Relaxed surfaces of Ba2Zr2O5 (P4/mmm)

Miller indices refer to the conventional cell with roughly a = 4.3 Å, c = 8.4 Å. A slab's termination, or an adsorbate's site, needn't be the most stable one. Unless it was free, the lattice is the bulk crystal's, which may come from another functional.

A (001) slab with Ba beyond the crystal's formula (5 Ba, 10 O and 4 Zr atoms), relaxed in r2SCAN:
19
Lattice="4.2037 0 0 0 4.2037 0 0 0 32.4429" pbc="T T F"
Ba 0 0 7.934
O 2.102 0 9.89
O 0 2.102 9.89
Zr 2.102 2.102 10.016
O 2.102 2.102 12.067
Ba 0 0 12.155
O 2.102 0 14.182
O 0 2.102 14.182
Zr 2.102 2.102 14.232
Ba 0 0 16.221
Zr 2.102 2.102 18.211
O 2.102 0 18.261
O 0 2.102 18.261
Ba 0 0 20.288
O 2.102 2.102 20.376
Zr 2.102 2.102 22.427
O 2.102 0 22.553
O 0 2.102 22.553
Ba 0 0 24.509

A (001) slab with Ba3Zr2O4 beyond the crystal's formula (5 Ba, 9 O and 4 Zr atoms), relaxed in r2SCAN:
18
Lattice="4.2037 0 0 0 4.2037 0 0 0 32.4429" pbc="T T F"
Ba 0 0 8.166
O 2.102 0 10.067
O 0 2.102 10.067
Zr 2.102 2.102 10.196
Ba 0 0 12.139
O 2.102 0 14.104
O 0 2.102 14.104
Zr 2.102 2.102 14.125
Ba 0 0 16.221
O 2.102 2.102 16.221
O 2.102 0 18.339
O 0 2.102 18.339
Zr 2.102 2.102 18.318
Ba 0 0 20.304
Zr 2.102 2.102 22.247
O 2.102 0 22.376
O 0 2.102 22.376
Ba 0 0 24.277

A (001) slab with Ba2 beyond the crystal's formula (10 Ba, 20 O and 8 Zr atoms), relaxed in r2SCAN:
38
Lattice="5.945 0 0 0 5.945 0 0 0 32.4429" pbc="T T F"
Ba 0 0 8.022
O 0 2.972 7.953
Ba 2.972 2.972 8.022
Zr 0 2.972 9.933
O 1.496 1.476 10.013
O 4.449 1.476 10.013
O 1.496 4.468 10.013
O 4.449 4.468 10.013
Zr 2.972 0 10.113
Ba 0 0 12.092
Ba 2.972 2.972 12.092
Zr 2.972 0 14.128
O 1.487 1.485 14.096
O 4.458 1.485 14.096
Zr 0 2.972 14.123
O 1.487 4.46 14.096
O 4.458 4.46 14.096
Ba 0 0 16.221
O 2.972 0 16.221
O 0 2.972 16.221
Ba 2.972 2.972 16.221
Zr 2.972 0 18.315
O 1.487 1.485 18.347
O 4.458 1.485 18.347
Zr 0 2.972 18.32
O 1.487 4.46 18.347
O 4.458 4.46 18.347
Ba 0 0 20.351
Ba 2.972 2.972 20.351
Zr 2.972 0 22.33
O 1.496 1.476 22.43
O 4.449 1.476 22.43
O 1.496 4.468 22.43
O 4.449 4.468 22.43
Zr 0 2.972 22.51
Ba 0 0 24.421
Ba 2.972 2.972 24.421
O 0 2.972 24.49
